Relaxed structures from a DFT study of an O vacancy near the interface of amorphous La2O3 on amorphous SiO2

They can include metastable forms and reference structures, such as a clean host or a free molecule. Learned potentials proposed many of the starting structures, and made any amorphous part.

A reaction's end (HLa36O123Si35, charge +1), relaxed in HSE06:
195
Lattice="11 0 0 0 11 0 0 0 26.0342" pbc="T T T"
La 4.909 10.504 0.111
O 4.658 5.846 0.214
O 0.922 8.217 0.329
O 5.752 8.197 0.289
La 1.337 0.936 0.37
O 7.418 10.888 0.612
O 2.697 3.42 0.735
O 9.972 0.517 0.822
La 8.701 3.086 0.799
O 0.103 3.385 0.87
La 10.272 6.51 0.909
O 2.971 10.51 1.06
La 2.753 7.097 1.37
O 5.919 3.302 1.548
O 8.671 5.019 2.211
O 5.328 10.703 2.439
O 9.537 8.241 2.499
La 7.341 9.088 2.478
O 0.868 6.152 2.572
La 6.237 5.409 2.727
O 1.331 1.194 2.836
O 8.491 2.108 2.877
La 2.348 4.005 3.124
O 3.911 5.725 3.136
La 10.134 0.308 3.261
O 2.572 8.367 3.282
La 6.311 1.665 3.355
La 3.003 10.623 3.413
O 6.329 7.571 3.887
La 0.26 7.748 4.162
La 9.36 4.212 4.341
O 8.132 10.271 4.334
O 6.789 4.054 4.448
O 3.49 2.625 4.603
O 0.584 10.093 4.79
O 10.192 1.945 4.937
O 0.892 4.146 4.965
La 4.036 7.495 5.027
La 1.362 1.921 5.577
O 9.316 6.272 5.579
O 6.214 1.383 5.651
O 3.459 10.099 5.729
La 7.646 8.324 5.97
O 1.684 7.544 6.093
La 5.25 3.588 6.174
La 8.487 1.051 6.262
O 3.995 5.598 6.418
O 5.513 8.199 6.768
La 1.721 5.344 6.998
La 1.473 9.743 6.988
La 5.09 10.663 7.317
O 7.521 10.365 7.445
O 8.78 3.08 7.505
O 10.574 0.285 7.636
O 1.698 2.856 7.62
O 6.471 4.915 8.021
La 8.871 5.655 7.96
O 8.483 7.874 8.111
O 5.152 2.117 8.181
O 2.994 10.903 8.505
O 0.023 5.06 8.604
La 5.01 6.639 8.644
La 10.64 2.614 8.945
O 2.932 5.672 9.118
La 9.179 9.901 9.059
La 7.095 2.937 9.228
La 3.179 2.325 9.361
O 4.992 8.922 9.744
O 8.899 1.301 9.972
O 8.585 4.509 10.195
La 1.198 5.691 10.546
La 3.005 9.832 10.639
O 1.191 3.319 10.655
O 2.769 0.999 11.162
O 6.019 6.435 11.159
O 8.535 9.73 11.365
O 6.527 2.255 11.498
O 4.148 3.628 11.486
La 6.367 8.686 11.57
O 2.829 7.451 11.721
La 8.566 1.092 12.162
La 8.034 5.257 12.163
Si 5.383 3.007 12.349
H 2.301 7.939 12.38
O 4.955 10.388 12.369
La 2.005 2.465 12.636
O 10.617 6.209 12.692
La 4.344 5.906 12.784
La 10.165 8.694 12.763
O 10.998 1.351 13.006
O 1.474 9.491 13.014
O 6.014 4.263 13.149
O 1.872 4.922 13.132
O 8.837 3.267 13.254
O 4.64 1.936 13.356
O 8.158 7.568 13.353
Si 4.755 0.327 13.641
Si 0.546 5.53 13.839
O 5.674 7.578 13.855
O 9.478 10.6 14.012
O 3.299 0.062 14.317
Si 10.592 0.685 14.432
Si 2.03 10.05 14.412
O 6.052 0.199 14.631
Si 7.099 7.667 14.594
Si 9.451 3.387 14.731
O 10.737 4.399 14.686
O 0.974 6.714 14.91
O 0.873 10.955 15.149
O 9.963 1.941 15.293
O 2.546 8.78 15.289
O 3.545 6.245 15.401
O 7.309 9.04 15.439
O 7.438 6.47 15.642
O 8.282 3.987 15.702
Si 2.257 7.263 15.716
Si 6.681 10.44 15.919
O 5.655 4.687 16.198
Si 7.257 5.048 16.364
Si 4.25 5.348 16.617
O 7.79 0.352 16.675
O 5.464 10.184 16.947
O 3.125 4.249 16.988
O 2.105 7.278 17.326
O 0.966 2.851 17.726
O 4.484 6.373 17.847
Si 8.274 1.103 18.02
O 7.615 5.11 17.954
O 9.881 1.296 18.097
O 7.559 2.545 18.211
Si 2.37 3.488 18.198
Si 3.332 7.39 18.392
O 3.903 8.869 18.539
Si 5.181 9.833 18.487
O 3.389 2.326 18.651
Si 10.746 2.505 18.741
O 9.761 3.783 18.914
Si 8.143 3.9 18.893
O 6.499 9.107 19.131
O 4.831 0.189 19.297
O 7.862 0.285 19.336
O 1.947 4.492 19.407
Si 3.768 1.274 19.811
O 2.826 6.913 19.821
Si 7.599 9.882 20.042
O 0.367 2.127 20.193
O 2.441 0.503 20.312
O 9.037 9.17 20.285
O 7.633 4.065 20.42
Si 2.499 5.51 20.53
O 4.411 2.161 21.013
O 3.868 4.826 21.043
Si 1.097 0.985 21.083
O 0.346 8.193 21.224
O 0.045 10.78 21.182
Si 10.264 9.386 21.344
O 6.842 10.163 21.436
Si 4.403 3.545 21.839
O 1.508 5.918 21.756
Si 7.45 3.856 22.002
Si 1.361 7.473 22.264
O 2.893 8.067 22.273
O 5.871 3.881 22.382
O 1.61 1.566 22.507
O 8.006 2.415 22.523
O 8.124 5.062 22.826
O 9.573 9.405 22.793
Si 6.314 10.104 22.924
O 4.771 9.672 23.137
O 3.479 3.38 23.163
Si 3.872 8.367 23.503
O 6.383 0.565 23.619
Si 2.428 2.244 23.726
O 0.841 7.778 23.761
O 7.184 9.042 23.769
Si 7.546 1.688 23.906
O 4.865 7.171 23.93
Si 8.764 8.739 23.987
O 9.005 7.164 24.105
Si 8.305 5.709 24.295
O 8.802 0.907 24.582
O 1.31 3.046 24.615
O 0.942 10.356 24.741
O 3.329 1.401 24.768
O 3.028 8.702 24.858
Si 1.325 8.846 24.945
O 6.968 2.727 24.968
O 6.871 5.99 25.037
O 9.201 4.909 25.32
Si 5.559 6.889 25.393
O 9.18 9.376 25.41
La 4.84 3.565 25.648
O 1.365 5.543 25.893
Si 8.84 10.903 25.895
Si 1.324 3.966 26.014
